Relaxed structures from a DFT study of these cases:
- tetraisopropoxohafnium adsorbed on β-Si3N4(0001) with 6.0 OH and 6.0 NH per nm²
- the reaction O-H* + Hf(OiPr)4 → O-Hf(OiPr)3* + iPrOH (Hf(OiPr)4 = tetraisopropoxohafnium) on β-Si3N4(0001) with 6.0 OH and 6.0 NH per nm²
- the reaction N-H* + Hf(OiPr)4 → N-Hf(OiPr)3* + iPrOH (Hf(OiPr)4 = tetraisopropoxohafnium) on β-Si3N4(0001) with 6.0 OH and 6.0 NH per nm²

They can include metastable forms and reference structures, such as a clean host or a free molecule. Learned potentials proposed many of the starting structures, and made any amorphous part.

A slab (C9H56HfN60O12Si45), relaxed in r2SCAN+rVV10 with the first 60 atoms held:
183
Lattice="13.1581 0 0 -6.5791 11.3953 0 0 0 30" pbc="T T F"
H 10.907 0.976 6
H 6.859 1.361 6
H 1.971 1.461 6
H 4.328 4.775 6
H 0.28 5.159 6
H 8.55 5.26 6
H -2.251 8.573 6
H 6.859 8.958 6
H 1.971 9.058 6
H 4.546 1.866 6.36
H -0.657 2.727 6.36
H 9.268 3.005 6.359
H -2.033 5.664 6.36
H 5.922 6.525 6.36
H 2.69 6.803 6.359
H 4.546 9.463 6.36
H -0.657 10.323 6.36
H -3.89 10.602 6.359
N 8.772 0 7.197
Si 10.487 0.212 7.197
Si 7.731 1.378 7.197
Si 1.52 2.207 7.197
N -0.203 2.392 7.197
N 4.609 2.426 7.197
N 8.752 2.779 7.197
N 2.193 3.798 7.197
Si 3.908 4.011 7.197
Si 1.152 5.177 7.197
Si 8.099 6.006 7.197
N -1.97 6.225 7.197
N 6.376 6.19 7.197
N 2.173 6.577 7.197
N -4.386 7.597 7.197
Si -2.672 7.809 7.197
Si 7.731 8.975 7.197
Si 1.52 9.804 7.197
N -0.203 9.989 7.197
N 4.609 10.023 7.197
N -4.406 10.375 7.197
N 4.386 0 8.649
N 10.985 1.02 8.649
N 1.97 1.372 8.649
N 6.782 1.406 8.649
Si 5.059 1.591 8.649
Si -1.152 2.42 8.649
Si 9.251 3.586 8.649
N -2.193 3.798 8.649
N 4.406 4.818 8.649
N 0.203 5.205 8.649
N 8.549 5.171 8.649
Si -1.52 5.39 8.649
Si 5.427 6.218 8.649
Si 2.672 7.384 8.649
N 4.386 7.597 8.649
N -2.173 8.617 8.649
N 1.97 8.969 8.649
N 6.782 9.003 8.649
Si 5.059 9.188 8.649
Si -1.152 10.017 8.649
Si -3.908 11.183 8.649
Si 10.491 0.206 10.093
Si 7.739 1.392 10.096
Si 1.497 2.212 10.086
N -0.228 2.391 10.121
N 4.613 2.41 10.096
N 8.759 2.794 10.099
N 2.19 3.801 10.115
Si 3.91 3.996 10.093
Si 1.157 5.19 10.102
Si 8.084 6.007 10.097
N -1.965 6.204 10.104
N 6.36 6.198 10.097
N 2.184 6.59 10.1
N -4.385 7.594 10.115
Si -2.665 7.791 10.097
Si 7.741 8.982 10.1
Si 1.503 9.803 10.1
N -0.223 9.991 10.1
N 4.617 10.012 10.098
N -4.392 10.383 10.098
N 2.19 11.394 10.121
N 10.955 1.017 11.547
N 1.997 1.388 11.517
N 6.791 1.432 11.545
N 4.422 4.79 11.542
Si 5.07 1.585 11.556
Si -1.142 2.4 11.639
Si 9.248 3.607 11.56
N 0.216 5.221 11.556
N 8.518 5.178 11.552
Si -1.505 5.375 11.571
Si 5.41 6.208 11.554
Si 2.665 7.402 11.564
N -2.17 8.588 11.551
N 1.93 8.966 11.552
N 6.805 9.019 11.555
Si 5.084 9.185 11.558
Si -1.167 9.993 11.562
Si -3.904 11.202 11.551
N 10.962 3.794 11.667
N 4.385 7.599 11.65
N -2.187 11.389 11.659
Si 10.417 0.186 12.948
Si 1.505 2.234 12.942
N 4.558 10.059 12.924
Si 7.711 1.367 13.01
N -0.174 2.341 13.036
N 4.561 2.438 12.967
N 8.739 2.741 12.966
Si 3.888 4.019 13.003
Si 1.142 5.154 13.025
Si 8.107 6.032 13.01
N -2.018 6.241 12.974
N 6.402 6.236 12.967
N 2.182 6.526 12.965
Si -2.698 7.815 13.018
Si 7.723 8.987 13.032
Si 1.519 9.792 13.024
N -0.184 10 12.976
N -4.397 10.36 12.978
N 2.193 3.799 13.128
N 8.76 7.612 13.138
N 2.151 11.387 13.142
H 4.091 1.819 13.626
H -2.455 5.613 13.648
H 2.951 6.441 13.629
H 6.084 6.944 13.627
H -3.613 10.241 13.621
H -0.486 10.72 13.631
H 9.492 2.727 13.651
H 4.403 9.481 13.742
H 1.845 0.431 14.157
H 6.014 1.975 14.245
H 5.284 5.213 14.181
H -1.327 8.992 14.247
O 10.881 1.045 14.277
O 6.743 1.338 14.326
O 1.944 1.395 14.303
H 8.412 4.254 14.254
O 4.374 4.886 14.298
O 8.602 5.203 14.327
H -0.55 5.771 14.268
H 1.857 8.025 14.262
O -2.245 8.685 14.326
O 2.022 8.979 14.343
O 6.765 8.985 14.347
O 0.203 5.165 14.357
H 6.519 9.856 14.729
H 10.257 1.173 15.006
Hf -0.429 1.978 15.197
O 12.956 0.076 15.765
O 11.076 2.755 15.992
H 2.533 4.688 16.017
H -2.835 5.341 16.111
H -4.655 9.874 16.258
O 0.682 2.86 16.468
H -1.107 5.177 16.507
H 2.324 0.172 16.635
H 3.295 3.244 16.686
H 6.154 8.994 16.849
H 8.693 3.55 16.864
C 2.664 4.104 16.925
C -2.122 5.004 16.867
C -4.823 10.695 16.961
C -6.303 11.03 17.045
C 10.825 3.528 17.158
C 1.323 3.635 17.452
C 6.016 9.852 17.511
H 4.958 10.119 17.522
C 9.41 3.242 17.63
H 0.694 4.514 17.651
H 3.181 4.72 17.664
H 0.146 0.458 17.759
H 9.275 2.176 17.823
H -2.277 5.602 17.768
H -1.625 3.217 17.94
H -4.444 10.382 17.936
H 9.184 3.79 18.547
H 6.307 9.553 18.52
H 2.077 1.946 18.559
C 1.458 2.83 18.734
H 0.481 2.504 19.096
H 1.929 3.431 19.514

A slab (C9H56HfN60O12Si45), relaxed in r2SCAN+rVV10 with the first 60 atoms held:
183
Lattice="13.1581 0 0 -6.5791 11.3953 0 0 0 30" pbc="T T F"
H 10.907 0.976 6
H 6.859 1.361 6
H 1.971 1.461 6
H 4.328 4.775 6
H 0.28 5.159 6
H 8.55 5.26 6
H -2.251 8.573 6
H 6.859 8.958 6
H 1.971 9.058 6
H 4.546 1.866 6.36
H -0.657 2.727 6.36
H 9.268 3.005 6.359
H -2.033 5.664 6.36
H 5.922 6.525 6.36
H 2.69 6.803 6.359
H 4.546 9.463 6.36
H -0.657 10.323 6.36
H -3.89 10.602 6.359
N 8.772 0 7.197
Si 10.487 0.212 7.197
Si 7.731 1.378 7.197
Si 1.52 2.207 7.197
N -0.203 2.392 7.197
N 4.609 2.426 7.197
N 8.752 2.779 7.197
N 2.193 3.798 7.197
Si 3.908 4.011 7.197
Si 1.152 5.177 7.197
Si 8.099 6.006 7.197
N -1.97 6.225 7.197
N 6.376 6.19 7.197
N 2.173 6.577 7.197
N -4.386 7.597 7.197
Si -2.672 7.809 7.197
Si 7.731 8.975 7.197
Si 1.52 9.804 7.197
N -0.203 9.989 7.197
N 4.609 10.023 7.197
N -4.406 10.375 7.197
N 4.386 0 8.649
N 10.985 1.02 8.649
N 1.97 1.372 8.649
N 6.782 1.406 8.649
Si 5.059 1.591 8.649
Si -1.152 2.42 8.649
Si 9.251 3.586 8.649
N -2.193 3.798 8.649
N 4.406 4.818 8.649
N 0.203 5.205 8.649
N 8.549 5.171 8.649
Si -1.52 5.39 8.649
Si 5.427 6.218 8.649
Si 2.672 7.384 8.649
N 4.386 7.597 8.649
N -2.173 8.617 8.649
N 1.97 8.969 8.649
N 6.782 9.003 8.649
Si 5.059 9.188 8.649
Si -1.152 10.017 8.649
Si -3.908 11.183 8.649
N 8.775 0 10.119
Si 10.497 0.21 10.105
Si 7.741 1.39 10.097
Si 1.501 2.211 10.086
N -0.221 2.395 10.109
N 4.619 2.409 10.1
N 8.763 2.791 10.1
N 2.194 3.801 10.116
Si 3.915 3.995 10.096
Si 1.16 5.188 10.09
Si 8.083 6.006 10.099
N -1.97 6.205 10.101
N 6.357 6.202 10.099
N 2.187 6.587 10.099
N 8.77 7.596 10.121
Si -2.667 7.793 10.099
Si 7.737 8.985 10.098
Si 1.506 9.807 10.097
N -0.221 9.99 10.101
N 4.614 10.01 10.104
N -4.389 10.38 10.097
N 1.998 1.379 11.512
N 6.801 1.424 11.548
N 4.421 4.796 11.545
N 0.212 5.224 11.534
N 8.519 5.172 11.55
N 1.935 8.966 11.548
N 10.989 1.011 11.559
Si 5.082 1.581 11.561
Si -1.128 2.41 11.622
Si 9.249 3.599 11.566
Si -1.512 5.374 11.563
Si 5.408 6.214 11.557
Si 2.653 7.397 11.567
N -2.162 8.581 11.555
N 6.795 9.025 11.551
Si 5.074 9.193 11.571
Si -1.162 9.99 11.567
Si -3.902 11.194 11.554
N 10.964 3.793 11.659
N 4.374 7.604 11.671
N -2.183 11.386 11.665
Si 1.529 2.215 12.946
Si 10.457 0.232 13.003
Si 7.731 1.357 13.015
N -0.137 2.434 12.995
N 4.584 2.442 12.972
N 8.75 2.735 12.973
Si 3.91 4.019 13.01
Si 1.149 5.119 12.98
Si 8.1 6.017 13.008
N -2.011 6.226 12.985
N 6.399 6.233 12.962
N 2.15 6.52 12.974
Si -2.689 7.807 13.024
Si 7.733 8.959 13.013
Si 1.529 9.806 13.012
N -0.175 9.995 12.981
N 4.571 10.053 12.988
N -4.407 10.338 12.963
N 2.215 3.79 13.128
N 8.768 7.595 13.144
N 2.179 11.383 13.118
H 4.106 1.824 13.627
H -2.477 5.598 13.646
H 2.926 6.418 13.629
H 6.101 6.955 13.618
H 4.084 9.426 13.63
H -3.65 10.266 13.642
H -0.474 10.72 13.634
H 9.485 2.703 13.682
H 5.273 5.221 14.222
H -0.629 5.648 14.177
H 1.872 8.031 14.244
H -1.321 8.992 14.248
H 6.034 9.575 14.24
H 1.78 0.476 14.277
O 10.877 1.149 14.285
O 6.756 1.308 14.325
O 2.021 1.416 14.301
H 6.032 1.952 14.257
H 8.469 4.241 14.256
O 4.363 4.891 14.315
O 0.137 5.046 14.281
O 8.579 5.202 14.328
O -2.236 8.678 14.328
O 6.751 8.923 14.32
O 2.068 8.98 14.316
H 11.271 0.727 15.107
Hf -0.535 2.785 15.108
O -2.147 3.782 15.545
H 2.169 4.816 15.96
O 12.468 1.036 16.085
H -3.218 6.204 16.105
H 3.278 2.62 16.274
O 0.765 3.394 16.371
H -1.48 6.18 16.476
H -5.658 10.336 16.463
H 8.524 4.141 16.608
H 1.831 0.448 16.732
C 1.868 4.163 16.791
C 10.663 4.308 16.833
C -2.463 5.825 16.794
C 3.032 3.249 17.13
C -5.509 11.179 17.144
H 9.315 2.665 17.198
C -0.233 0.538 17.338
C 9.313 3.755 17.254
H 5.07 10.198 17.292
H 3.914 3.834 17.398
H -1.738 3.962 17.554
H 0.618 5.674 17.694
H -2.663 6.237 17.786
C 5.258 11.061 17.938
H 10.907 0.228 18.044
H -0.05 1.399 17.994
H 2.77 2.602 17.971
C 1.452 5.027 17.97
H -5.145 10.789 18.097
H 9.086 4.048 18.282
H 2.282 5.654 18.302
H 1.139 4.395 18.804
H 5.553 10.692 18.921

A slab (H36N60O9Si45), relaxed in r2SCAN+rVV10 with the first 60 atoms held:
150
Lattice="13.1581 0 0 -6.5791 11.3953 0 0 0 30" pbc="T T F"
H 10.907 0.976 6
H 6.859 1.361 6
H 1.971 1.461 6
H 4.328 4.775 6
H 0.28 5.159 6
H 8.55 5.26 6
H -2.251 8.573 6
H 6.859 8.958 6
H 1.971 9.058 6
H 4.546 1.866 6.36
H -0.657 2.727 6.36
H 9.268 3.005 6.359
H -2.033 5.664 6.36
H 5.922 6.525 6.36
H 2.69 6.803 6.359
H 4.546 9.463 6.36
H -0.657 10.323 6.36
H -3.89 10.602 6.359
N 8.772 0 7.197
Si 10.487 0.212 7.197
Si 7.731 1.378 7.197
Si 1.52 2.207 7.197
N -0.203 2.392 7.197
N 4.609 2.426 7.197
N 8.752 2.779 7.197
N 2.193 3.798 7.197
Si 3.908 4.011 7.197
Si 1.152 5.177 7.197
Si 8.099 6.006 7.197
N -1.97 6.225 7.197
N 6.376 6.19 7.197
N 2.173 6.577 7.197
N -4.386 7.597 7.197
Si -2.672 7.809 7.197
Si 7.731 8.975 7.197
Si 1.52 9.804 7.197
N -0.203 9.989 7.197
N 4.609 10.023 7.197
N -4.406 10.375 7.197
N 4.386 0 8.649
N 10.985 1.02 8.649
N 1.97 1.372 8.649
N 6.782 1.406 8.649
Si 5.059 1.591 8.649
Si -1.152 2.42 8.649
Si 9.251 3.586 8.649
N -2.193 3.798 8.649
N 4.406 4.818 8.649
N 0.203 5.205 8.649
N 8.549 5.171 8.649
Si -1.52 5.39 8.649
Si 5.427 6.218 8.649
Si 2.672 7.384 8.649
N 4.386 7.597 8.649
N -2.173 8.617 8.649
N 1.97 8.969 8.649
N 6.782 9.003 8.649
Si 5.059 9.188 8.649
Si -1.152 10.017 8.649
Si -3.908 11.183 8.649
Si 10.491 0.202 10.099
Si 7.738 1.385 10.097
Si 1.51 2.209 10.1
N -0.219 2.39 10.099
N 4.622 2.416 10.099
N 8.76 2.788 10.099
N 2.19 3.801 10.112
Si 3.909 4.002 10.098
Si 1.158 5.189 10.101
Si 8.083 6.009 10.098
N -1.968 6.203 10.101
N 6.358 6.199 10.098
N 2.183 6.591 10.098
N -4.387 7.597 10.12
Si -2.666 7.792 10.098
Si 7.743 8.991 10.098
Si 1.505 9.802 10.096
N -0.219 9.99 10.098
N 4.617 10.01 10.102
N -4.391 10.39 10.101
N 2.193 11.392 10.123
N 1.98 1.39 11.541
N 4.394 4.817 11.538
N 8.517 5.172 11.55
N -2.162 8.585 11.55
N 1.946 8.968 11.547
N 10.979 1.005 11.558
N 6.799 1.401 11.554
Si 5.073 1.595 11.567
Si -1.149 2.406 11.569
Si 9.243 3.604 11.559
N 0.217 5.23 11.551
Si -1.502 5.377 11.566
Si 5.411 6.206 11.559
Si 2.666 7.393 11.563
N 6.802 9.029 11.551
Si 5.084 9.184 11.562
Si -1.169 9.998 11.556
Si -3.906 11.21 11.564
N 10.96 3.79 11.661
N 4.386 7.604 11.664
N -2.184 11.393 11.659
N -0.128 2.392 12.922
N 4.6 2.49 12.93
Si 10.475 0.217 13.002
Si 7.73 1.349 12.999
Si 1.562 2.219 13.02
N 8.751 2.726 12.97
Si 3.895 4.03 13.013
Si 1.141 5.147 13.028
Si 8.111 6.017 13.015
N -2.021 6.237 12.966
N 6.411 6.222 12.961
N 2.173 6.533 12.971
Si -2.69 7.814 13.016
Si 7.738 8.961 13.016
Si 1.532 9.8 13.006
N -0.169 10.004 12.965
N 4.571 10.037 12.98
N -4.397 10.332 12.962
N 2.201 3.808 13.144
N 8.771 7.596 13.152
N 2.196 11.381 13.154
H 9.536 2.644 13.613
H -2.466 5.614 13.639
H 2.951 6.422 13.623
H 6.097 6.923 13.632
H 4.075 9.406 13.61
H -3.645 10.277 13.647
H -0.491 10.721 13.612
H 4.578 1.954 13.789
H -0.584 2.662 13.784
H 8.414 4.227 14.217
H 1.889 8.024 14.229
H -1.3 8.976 14.229
H 6.015 9.562 14.203
H 1.8 0.466 14.302
O 10.955 1.132 14.289
O 6.71 1.314 14.299
O 2.038 1.402 14.347
O 4.346 4.899 14.322
O 0.185 5.156 14.346
H 5.275 5.172 14.268
O 8.618 5.171 14.317
H -0.544 5.788 14.263
O -2.217 8.673 14.323
O 6.749 8.935 14.317
O 2.054 8.98 14.321
H 7.121 1.022 15.117
H 10.703 0.792 15.15
